Relaxed structures: F-43m GaSb(110) on Cmcm Ta3N5(001)

3 cells of GaSb(110) on 4 of Ta3N5(001), with [1-1-2] along [100]; the film is strained by +3.5% and −3.2% in the plane and −0.1% along its normal. The learned potential PET-MAD placed the film on the substrate, for up to three pairs of terminations. DFT then relaxed up to 6 Å on each side of the interface, with the rest of the substrate held and the rest of the film rigid, and the same atoms of each slab alone.

The strained slab of F-43m GaSb(110) alone (33 Ga and 33 Sb atoms), relaxed in r2SCAN+rVV10:
66
Lattice="-7.7481 0 0 0 -10.2404 0 0 0 35.84" pbc="T T F"
Sb -0.271 -8.352 6.882
Sb -5.436 -4.939 6.882
Sb -2.854 -1.525 6.882
Ga -5.678 -7.414 7.653
Ga -3.095 -4 7.653
Ga -0.512 -0.587 7.653
Ga -1.418 -7.72 9.213
Ga -6.584 -4.307 9.212
Ga -4 -0.893 9.213
Sb -3.985 -8.512 9.322
Sb -1.402 -5.099 9.322
Sb -6.567 -1.685 9.322
Sb -0.149 -8.492 11.427
Sb -5.315 -5.078 11.427
Sb -2.732 -1.665 11.428
Ga -5.329 -7.696 11.466
Ga -2.746 -4.283 11.466
Ga -0.164 -0.869 11.466
Sb -4.005 -8.503 13.604
Ga -1.445 -7.7 13.604
Sb -1.422 -5.089 13.604
Ga -6.611 -4.287 13.604
Sb -6.587 -1.676 13.604
Ga -4.028 -0.873 13.604
Sb -0.131 -8.503 15.762
Ga -5.319 -7.7 15.762
Sb -5.296 -5.089 15.762
Ga -2.737 -4.287 15.762
Sb -2.713 -1.676 15.762
Ga -0.154 -0.873 15.762
Sb -4.005 -8.503 17.92
Ga -1.445 -7.7 17.92
Sb -1.422 -5.089 17.92
Ga -6.611 -4.287 17.92
Sb -6.587 -1.676 17.92
Ga -4.028 -0.873 17.92
Sb -0.131 -8.503 20.078
Ga -5.319 -7.7 20.078
Sb -5.296 -5.089 20.078
Ga -2.737 -4.287 20.078
Sb -2.713 -1.676 20.078
Ga -0.154 -0.873 20.078
Sb -4.005 -8.503 22.235
Ga -1.445 -7.7 22.235
Sb -1.422 -5.089 22.235
Ga -6.611 -4.287 22.235
Sb -6.587 -1.676 22.235
Ga -4.028 -0.873 22.235
Sb -0.15 -8.492 24.41
Ga -5.333 -7.697 24.378
Sb -5.315 -5.078 24.41
Ga -2.751 -4.283 24.378
Sb -2.732 -1.665 24.41
Ga -0.168 -0.87 24.378
Sb -3.993 -8.512 26.517
Sb -1.41 -5.099 26.517
Sb -6.575 -1.685 26.517
Ga -1.423 -7.718 26.64
Ga -6.588 -4.305 26.64
Ga -4.005 -0.891 26.64
Ga -5.694 -7.415 28.177
Ga -3.111 -4.001 28.177
Ga -0.528 -0.588 28.177
Sb -0.274 -8.357 28.969
Sb -5.439 -4.943 28.969
Sb -2.856 -1.53 28.969
